Relaxed structures from a DFT study of Ni(CH2CCH2)Cp adsorbed on Si-terminated NiSi2(111)

They can include metastable forms and reference structures, such as a clean host or a free molecule. Learned potentials proposed many of the starting structures, and made any amorphous part.

A slab (C8H9Ni37Si72), relaxed in rev-vdW-DF2 with the first 54 atoms held:
126
Lattice="11.5344 0 0 -5.7672 9.9891 0 0 0 27.5" pbc="T T F"
Si 0 2.22 6
Si 3.845 2.22 6
Si 7.69 2.22 6
Si -1.922 5.55 6
Si 1.922 5.55 6
Si 5.767 5.55 6
Si -3.845 8.879 6
Si 0 8.879 6
Si 3.845 8.879 6
Ni 1.922 1.11 6.785
Ni 5.767 1.11 6.785
Ni 9.612 1.11 6.785
Ni 0 4.44 6.785
Ni 3.845 4.44 6.785
Ni 7.69 4.44 6.785
Ni -1.922 7.769 6.785
Ni 1.922 7.769 6.785
Ni 5.767 7.769 6.785
Si 0 0 7.57
Si 3.845 0 7.57
Si 7.69 0 7.57
Si -1.922 3.33 7.57
Si 1.922 3.33 7.57
Si 5.767 3.33 7.57
Si -3.845 6.659 7.57
Si 0 6.659 7.57
Si 3.845 6.659 7.57
Si 1.922 1.11 9.139
Si 5.767 1.11 9.139
Si 9.612 1.11 9.139
Si 0 4.44 9.139
Si 3.845 4.44 9.139
Si 7.69 4.44 9.139
Si -1.922 7.769 9.139
Si 1.922 7.769 9.139
Si 5.767 7.769 9.139
Ni 0 0 9.924
Ni 3.845 0 9.924
Ni 7.69 0 9.924
Ni -1.922 3.33 9.924
Ni 1.922 3.33 9.924
Ni 5.767 3.33 9.924
Ni -3.845 6.659 9.924
Ni 0 6.659 9.924
Ni 3.845 6.659 9.924
Si 0 2.22 10.709
Si 3.845 2.22 10.709
Si 7.69 2.22 10.709
Si -1.922 5.55 10.709
Si 1.922 5.55 10.709
Si 5.767 5.55 10.709
Si -3.845 8.879 10.709
Si 0 8.879 10.709
Si 3.845 8.879 10.709
Si -1.89 3.316 12.273
Si 1.965 3.318 12.272
Si 5.78 3.301 12.27
Si -3.813 6.632 12.276
Si 0.033 6.643 12.29
Si 3.875 6.641 12.279
Si -5.725 9.967 12.272
Si -1.889 9.962 12.283
Si 1.945 9.968 12.282
Ni 0.056 2.203 13.024
Ni 7.707 2.208 13.036
Ni 5.791 5.513 13.039
Ni 3.861 2.186 13.085
Ni -1.889 5.524 13.061
Ni 1.967 5.537 13.071
Ni -3.809 8.854 13.052
Ni 0.04 8.859 13.08
Ni 3.88 8.861 13.059
Si 9.65 1.106 13.744
Si 0.046 4.416 13.822
Si 7.716 4.422 13.844
Si 5.806 7.732 13.818
Si 1.942 1.066 13.894
Si 5.801 1.093 13.865
Si 3.88 4.411 13.874
Si -1.888 7.743 13.856
Si 1.961 7.75 13.864
Si 0.07 2.192 15.412
Si 7.723 2.205 15.424
Si 5.823 5.485 15.422
Si 3.86 2.16 15.473
Si -1.865 5.503 15.463
Si 1.997 5.541 15.483
Si -3.797 8.821 15.458
Si 0.033 8.848 15.51
Si 3.9 8.844 15.453
Ni 9.673 1.127 15.974
Ni 0.087 4.404 16.092
Ni -1.878 7.718 16.145
Ni 5.816 7.687 16.088
Ni 1.924 1.024 16.218
Ni 5.796 1.084 16.165
Ni 3.899 4.395 16.18
Ni 7.738 4.403 16.156
Ni 1.97 7.77 16.16
Si 7.796 0.04 16.882
Si -1.841 3.295 16.862
Si 1.953 3.257 16.875
Si 5.822 3.295 16.895
Si -3.808 6.625 16.898
Si 0.057 6.617 16.925
Si -1.887 9.932 16.942
Si 5.676 9.899 16.95
Si 3.923 6.632 16.97
Ni 2.782 7.507 18.652
C 8.325 0.212 18.76
C 3.598 9.161 18.845
C 4.984 9.594 18.841
C 0.127 6.352 18.858
H 8.641 1.249 18.975
H 1.883 4.894 19.006
H -0.663 5.59 19.023
H 5.699 8.841 19.203
H 10.913 0.585 19.327
C 1.503 5.884 19.254
H 1.628 9.956 19.297
H -0.949 8.218 19.611
C -0.072 7.575 19.685
C 1.969 6.685 20.314
C 0.992 7.748 20.525
H 2.788 6.447 20.993
H 1.111 8.556 21.246

A slab (C8H9Ni37Si72), relaxed in rev-vdW-DF2 with the first 54 atoms held:
126
Lattice="11.5344 0 0 -5.7672 9.9891 0 0 0 27.5" pbc="T T F"
Si 0 2.22 6
Si 3.845 2.22 6
Si 7.69 2.22 6
Si -1.922 5.55 6
Si 1.922 5.55 6
Si 5.767 5.55 6
Si -3.845 8.879 6
Si 0 8.879 6
Si 3.845 8.879 6
Ni 1.922 1.11 6.785
Ni 5.767 1.11 6.785
Ni 9.612 1.11 6.785
Ni 0 4.44 6.785
Ni 3.845 4.44 6.785
Ni 7.69 4.44 6.785
Ni -1.922 7.769 6.785
Ni 1.922 7.769 6.785
Ni 5.767 7.769 6.785
Si 0 0 7.57
Si 3.845 0 7.57
Si 7.69 0 7.57
Si -1.922 3.33 7.57
Si 1.922 3.33 7.57
Si 5.767 3.33 7.57
Si -3.845 6.659 7.57
Si 0 6.659 7.57
Si 3.845 6.659 7.57
Si 1.922 1.11 9.139
Si 5.767 1.11 9.139
Si 9.612 1.11 9.139
Si 0 4.44 9.139
Si 3.845 4.44 9.139
Si 7.69 4.44 9.139
Si -1.922 7.769 9.139
Si 1.922 7.769 9.139
Si 5.767 7.769 9.139
Ni 0 0 9.924
Ni 3.845 0 9.924
Ni 7.69 0 9.924
Ni -1.922 3.33 9.924
Ni 1.922 3.33 9.924
Ni 5.767 3.33 9.924
Ni -3.845 6.659 9.924
Ni 0 6.659 9.924
Ni 3.845 6.659 9.924
Si 0 2.22 10.709
Si 3.845 2.22 10.709
Si 7.69 2.22 10.709
Si -1.922 5.55 10.709
Si 1.922 5.55 10.709
Si 5.767 5.55 10.709
Si -3.845 8.879 10.709
Si 0 8.879 10.709
Si 3.845 8.879 10.709
Si -1.891 3.288 12.27
Si 1.957 3.316 12.284
Si 5.796 3.314 12.284
Si -3.82 6.642 12.276
Si 0.036 6.641 12.276
Si 3.874 6.656 12.274
Si -5.739 9.97 12.274
Si -1.89 9.98 12.288
Si 1.959 9.969 12.276
Ni -1.891 5.499 13.015
Ni 5.79 5.545 13.047
Ni 0.039 2.188 13.06
Ni 3.879 2.209 13.063
Ni 7.719 2.188 13.06
Ni 1.962 5.546 13.054
Ni -3.825 8.864 13.05
Ni 0.05 8.863 13.054
Ni 3.881 8.869 13.088
Si 0.041 4.415 13.822
Si 7.715 4.417 13.82
Si -1.887 7.738 13.752
Si 1.964 1.087 13.873
Si 5.799 1.086 13.874
Si 9.648 1.104 13.892
Si 3.88 4.432 13.869
Si 1.961 7.755 13.89
Si 5.803 7.754 13.891
Si -1.867 5.489 15.396
Si 5.807 5.541 15.446
Si 0.072 2.198 15.471
Si 3.904 2.208 15.471
Si 7.731 2.198 15.47
Si 1.986 5.542 15.456
Si -3.79 8.846 15.456
Si 0.068 8.841 15.464
Si 3.905 8.871 15.483
Ni -1.858 7.716 15.961
Ni 0.085 4.421 16.091
Ni 7.704 4.423 16.085
Ni 2 1.072 16.175
Ni 5.804 1.072 16.175
Ni 9.671 1.128 16.199
Ni 3.9 4.424 16.174
Ni 1.979 7.749 16.211
Ni 5.836 7.75 16.211
Si 0.059 0.004 16.916
Si 7.745 0.003 16.911
Si 1.967 3.31 16.901
Si 5.832 3.309 16.912
Si 3.904 6.637 16.912
Si -1.881 3.426 16.966
Si -3.671 6.633 16.955
Si -0.044 6.616 16.981
Si -1.869 9.888 16.951
Ni -1.838 7.103 18.422
C -1.864 9.121 18.72
H 0.31 8.92 18.801
C -1.925 3.842 18.892
H -4.033 8.906 18.886
H 8.962 3.027 19.271
C -2.493 5.18 19.313
C -3.06 8.629 19.301
C -0.642 8.638 19.258
H 0.156 3.027 19.357
H 7.966 5.3 19.432
C -0.561 3.837 19.497
C -1.535 5.832 20.115
C -0.334 5 20.158
H -0.579 8.381 20.319
H -3.073 8.338 20.357
H 0.595 5.283 20.653
H -1.778 6.551 20.897

A slab (C8H9Ni37Si72), relaxed in rev-vdW-DF2 with the first 54 atoms held:
126
Lattice="11.5344 0 0 -5.7672 9.9891 0 0 0 27.5" pbc="T T F"
Si 0 2.22 6
Si 3.845 2.22 6
Si 7.69 2.22 6
Si -1.922 5.55 6
Si 1.922 5.55 6
Si 5.767 5.55 6
Si -3.845 8.879 6
Si 0 8.879 6
Si 3.845 8.879 6
Ni 1.922 1.11 6.785
Ni 5.767 1.11 6.785
Ni 9.612 1.11 6.785
Ni 0 4.44 6.785
Ni 3.845 4.44 6.785
Ni 7.69 4.44 6.785
Ni -1.922 7.769 6.785
Ni 1.922 7.769 6.785
Ni 5.767 7.769 6.785
Si 0 0 7.57
Si 3.845 0 7.57
Si 7.69 0 7.57
Si -1.922 3.33 7.57
Si 1.922 3.33 7.57
Si 5.767 3.33 7.57
Si -3.845 6.659 7.57
Si 0 6.659 7.57
Si 3.845 6.659 7.57
Si 1.922 1.11 9.139
Si 5.767 1.11 9.139
Si 9.612 1.11 9.139
Si 0 4.44 9.139
Si 3.845 4.44 9.139
Si 7.69 4.44 9.139
Si -1.922 7.769 9.139
Si 1.922 7.769 9.139
Si 5.767 7.769 9.139
Ni 0 0 9.924
Ni 3.845 0 9.924
Ni 7.69 0 9.924
Ni -1.922 3.33 9.924
Ni 1.922 3.33 9.924
Ni 5.767 3.33 9.924
Ni -3.845 6.659 9.924
Ni 0 6.659 9.924
Ni 3.845 6.659 9.924
Si 0 2.22 10.709
Si 3.845 2.22 10.709
Si 7.69 2.22 10.709
Si -1.922 5.55 10.709
Si 1.922 5.55 10.709
Si 5.767 5.55 10.709
Si -3.845 8.879 10.709
Si 0 8.879 10.709
Si 3.845 8.879 10.709
Si -1.881 3.335 12.272
Si 1.951 3.315 12.27
Si 5.811 3.331 12.278
Si -3.811 6.646 12.287
Si 0.018 6.623 12.281
Si 3.877 6.642 12.292
Si -5.741 9.977 12.28
Si -1.903 9.966 12.267
Si 1.958 9.971 12.278
Ni 0.035 2.215 13.046
Ni 3.877 2.205 13.036
Ni 7.75 2.224 13.035
Ni 0.013 8.84 13.025
Ni -1.902 5.537 13.113
Ni 1.95 5.514 13.062
Ni 5.811 5.535 13.069
Ni -3.813 8.871 13.057
Ni 3.876 8.867 13.062
Si 5.813 1.089 13.696
Si 1.95 1.104 13.838
Si 3.886 4.426 13.844
Si 1.949 7.739 13.805
Si 9.666 1.103 13.853
Si 0.03 4.42 13.9
Si 7.716 4.415 13.924
Si -1.903 7.763 13.897
Si 5.804 7.757 13.856
Si 0.068 2.21 15.444
Si 3.931 2.194 15.401
Si 7.787 2.203 15.437
Si 0.026 8.815 15.422
Si -1.9 5.529 15.517
Si 1.977 5.484 15.477
Si 5.845 5.545 15.493
Si -3.802 8.877 15.469
Si 3.886 8.858 15.466
Ni 5.901 1.036 15.898
Ni 1.991 1.131 16.123
Ni 3.946 4.417 16.118
Ni 1.945 7.713 16.064
Ni 5.82 7.771 16.142
Ni 9.701 1.093 16.158
Ni 0.05 4.406 16.216
Ni -1.904 7.776 16.215
Ni 7.699 4.381 16.266
Si 1.971 9.945 16.85
Si 3.964 0.098 16.899
Si -1.873 3.289 16.921
Si 0.042 6.666 16.906
Si 3.894 6.651 16.9
Si -5.679 9.987 16.905
Si 5.739 3.124 16.98
Si 2.063 3.332 17.024
Si -3.824 6.648 16.963
C 4.493 0.845 18.596
C 5.067 2.278 18.56
Ni 3.719 3.844 18.613
C 3.519 6.775 18.796
H 2.933 7.714 18.866
H 5.286 0.173 18.978
H 1.636 5.5 18.996
C 2.702 5.572 19.215
H 3.652 0.8 19.312
C 4.678 6.769 19.74
H 5.494 7.489 19.689
C 5.2 2.951 19.773
H 5.905 3.781 19.875
C 3.338 4.978 20.323
C 4.546 5.758 20.628
H 4.897 2.475 20.712
H 2.857 4.303 21.032
H 5.238 5.523 21.436

A slab (C8H9Ni37Si72), relaxed in rev-vdW-DF2 with the first 54 atoms held:
126
Lattice="11.5344 0 0 -5.7672 9.9891 0 0 0 27.5" pbc="T T F"
Si 0 2.22 6
Si 3.845 2.22 6
Si 7.69 2.22 6
Si -1.922 5.55 6
Si 1.922 5.55 6
Si 5.767 5.55 6
Si -3.845 8.879 6
Si 0 8.879 6
Si 3.845 8.879 6
Ni 1.922 1.11 6.785
Ni 5.767 1.11 6.785
Ni 9.612 1.11 6.785
Ni 0 4.44 6.785
Ni 3.845 4.44 6.785
Ni 7.69 4.44 6.785
Ni -1.922 7.769 6.785
Ni 1.922 7.769 6.785
Ni 5.767 7.769 6.785
Si 0 0 7.57
Si 3.845 0 7.57
Si 7.69 0 7.57
Si -1.922 3.33 7.57
Si 1.922 3.33 7.57
Si 5.767 3.33 7.57
Si -3.845 6.659 7.57
Si 0 6.659 7.57
Si 3.845 6.659 7.57
Si 1.922 1.11 9.139
Si 5.767 1.11 9.139
Si 9.612 1.11 9.139
Si 0 4.44 9.139
Si 3.845 4.44 9.139
Si 7.69 4.44 9.139
Si -1.922 7.769 9.139
Si 1.922 7.769 9.139
Si 5.767 7.769 9.139
Ni 0 0 9.924
Ni 3.845 0 9.924
Ni 7.69 0 9.924
Ni -1.922 3.33 9.924
Ni 1.922 3.33 9.924
Ni 5.767 3.33 9.924
Ni -3.845 6.659 9.924
Ni 0 6.659 9.924
Ni 3.845 6.659 9.924
Si 0 2.22 10.709
Si 3.845 2.22 10.709
Si 7.69 2.22 10.709
Si -1.922 5.55 10.709
Si 1.922 5.55 10.709
Si 5.767 5.55 10.709
Si -3.845 8.879 10.709
Si 0 8.879 10.709
Si 3.845 8.879 10.709
Si -1.891 3.31 12.281
Si 1.947 3.307 12.288
Si 5.801 3.311 12.28
Si -3.803 6.649 12.272
Si 0.023 6.639 12.278
Si 3.868 6.642 12.278
Si -5.738 9.971 12.281
Si -1.88 9.97 12.276
Si 1.948 9.963 12.271
Ni 7.72 2.191 13.04
Ni 5.815 5.543 13.03
Ni -3.794 8.867 13.041
Ni 3.863 8.858 13.05
Ni 0.029 2.195 13.064
Ni 3.886 2.194 13.062
Ni -1.899 5.53 13.072
Ni 1.941 5.535 13.053
Ni 0.035 8.851 13.077
Si 1.959 1.087 13.849
Si 3.882 4.429 13.782
Si 7.716 4.409 13.847
Si 5.809 7.764 13.804
Si 5.809 1.083 13.868
Si 9.64 1.081 13.864
Si 0.028 4.418 13.863
Si -1.891 7.745 13.883
Si 1.956 7.742 13.897
Si 7.753 2.164 15.43
Si 5.824 5.54 15.433
Si 3.883 8.843 15.449
Si -3.777 8.851 15.447
Si 0.041 2.174 15.471
Si 3.907 2.176 15.462
Si -1.898 5.502 15.489
Si 1.961 5.517 15.465
Si 0.056 8.822 15.475
Ni 3.899 4.42 16.01
Ni 1.983 1.077 16.137
Ni 7.699 4.37 16.126
Ni 5.817 7.781 16.058
Ni 5.835 1.057 16.169
Ni 9.661 1.069 16.171
Ni 0.029 4.394 16.151
Ni -1.875 7.719 16.184
Ni 1.989 7.716 16.219
Si -1.904 3.3 16.916
Si 1.987 3.303 16.898
Si 5.751 3.279 16.944
Si 0.046 6.601 16.928
Si -5.709 9.941 16.9
Si 1.98 9.947 16.908
Si -1.888 9.963 16.929
Si 3.982 6.554 16.967
Si 7.67 6.612 16.954
Ni 4.913 4.769 18.343
C 2.455 3.498 18.757
C 3.92 3.192 18.9
C 7.412 6.559 18.899
H 2.203 4.551 18.982
H -3.766 7.558 19.211
H -2.278 5.292 19.342
C 5.986 6.293 19.341
H 1.833 2.846 19.401
C 4.318 2.036 19.471
C 8.183 5.424 19.482
H 5.313 7.131 19.523
H 5.367 1.746 19.559
H 3.586 1.355 19.925
C 7.345 4.562 20.115
C 5.984 5.085 20.086
H 7.632 3.619 20.58
H 5.229 4.803 20.823

A slab (C8H9Ni37Si72), relaxed in rev-vdW-DF2 with the first 54 atoms held:
126
Lattice="11.5344 0 0 -5.7672 9.9891 0 0 0 27.5" pbc="T T F"
Si 0 2.22 6
Si 3.845 2.22 6
Si 7.69 2.22 6
Si -1.922 5.55 6
Si 1.922 5.55 6
Si 5.767 5.55 6
Si -3.845 8.879 6
Si 0 8.879 6
Si 3.845 8.879 6
Ni 1.922 1.11 6.785
Ni 5.767 1.11 6.785
Ni 9.612 1.11 6.785
Ni 0 4.44 6.785
Ni 3.845 4.44 6.785
Ni 7.69 4.44 6.785
Ni -1.922 7.769 6.785
Ni 1.922 7.769 6.785
Ni 5.767 7.769 6.785
Si 0 0 7.57
Si 3.845 0 7.57
Si 7.69 0 7.57
Si -1.922 3.33 7.57
Si 1.922 3.33 7.57
Si 5.767 3.33 7.57
Si -3.845 6.659 7.57
Si 0 6.659 7.57
Si 3.845 6.659 7.57
Si 1.922 1.11 9.139
Si 5.767 1.11 9.139
Si 9.612 1.11 9.139
Si 0 4.44 9.139
Si 3.845 4.44 9.139
Si 7.69 4.44 9.139
Si -1.922 7.769 9.139
Si 1.922 7.769 9.139
Si 5.767 7.769 9.139
Ni 0 0 9.924
Ni 3.845 0 9.924
Ni 7.69 0 9.924
Ni -1.922 3.33 9.924
Ni 1.922 3.33 9.924
Ni 5.767 3.33 9.924
Ni -3.845 6.659 9.924
Ni 0 6.659 9.924
Ni 3.845 6.659 9.924
Si 0 2.22 10.709
Si 3.845 2.22 10.709
Si 7.69 2.22 10.709
Si -1.922 5.55 10.709
Si 1.922 5.55 10.709
Si 5.767 5.55 10.709
Si -3.845 8.879 10.709
Si 0 8.879 10.709
Si 3.845 8.879 10.709
Si 0.005 -0.001 12.28
Si -1.897 3.311 12.269
Si 1.961 3.298 12.273
Si 5.801 3.313 12.272
Si 0.038 6.636 12.277
Si 3.881 6.647 12.273
Si -3.811 6.65 12.271
Si -1.881 9.974 12.285
Si 1.949 9.974 12.28
Ni 1.968 5.509 13.013
Ni -3.834 8.884 13.03
Ni 0.026 2.224 13.076
Ni 3.892 2.198 13.082
Ni 7.719 2.201 13.052
Ni -1.882 5.525 13.057
Ni 5.809 5.539 13.055
Ni 0.047 8.845 13.084
Ni 3.861 8.856 13.091
Si 1.952 1.111 13.841
Si 3.894 4.418 13.845
Si 7.73 4.41 13.844
Si -1.912 7.757 13.79
Si 5.82 1.08 13.88
Si 9.641 1.099 13.864
Si 0.044 4.435 13.898
Si 1.959 7.714 13.862
Si 5.802 7.762 13.852
Si 7.732 2.238 15.447
Si -1.898 5.517 15.438
Si 1.981 5.495 15.354
Si 5.836 5.537 15.416
Si -3.835 8.912 15.399
Si 0.033 2.241 15.479
Si 3.923 2.192 15.489
Si 0.03 8.831 15.471
Si 3.85 8.868 15.483
Ni -1.964 7.774 16.05
Ni 1.962 1.121 16.121
Ni 3.902 4.426 16.144
Ni 5.855 1.043 16.196
Ni 9.644 1.12 16.161
Ni 7.727 4.437 16.163
Ni 0.07 4.476 16.221
Ni 1.915 7.654 16.172
Ni 5.821 7.803 16.164
Si 0.054 0.037 16.913
Si -1.872 3.334 16.947
Si 5.829 3.284 16.928
Si 4.086 6.628 16.913
Si -3.808 6.662 16.87
Si -1.909 9.979 16.905
Si 1.976 3.301 17.023
Si -0.15 6.684 16.962
Si 2.008 9.937 16.979
Ni 2.207 5.832 17.772
C 1.577 7.692 18.241
C 0.135 7.547 18.632
C 2.264 8.931 18.672
H 3.363 8.855 18.722
H -0.4 8.508 18.767
C 2.194 3.071 18.996
H 2.806 2.168 19.116
C 2.8 4.391 19.314
H 3.872 4.568 19.329
H 0.125 2.311 19.522
H -0.048 6.912 19.509
C 0.847 3.125 19.583
H 1.857 9.412 19.577
C 1.815 5.183 19.918
C 0.616 4.379 20.076
H 1.997 6.138 20.407
H -0.324 4.734 20.496
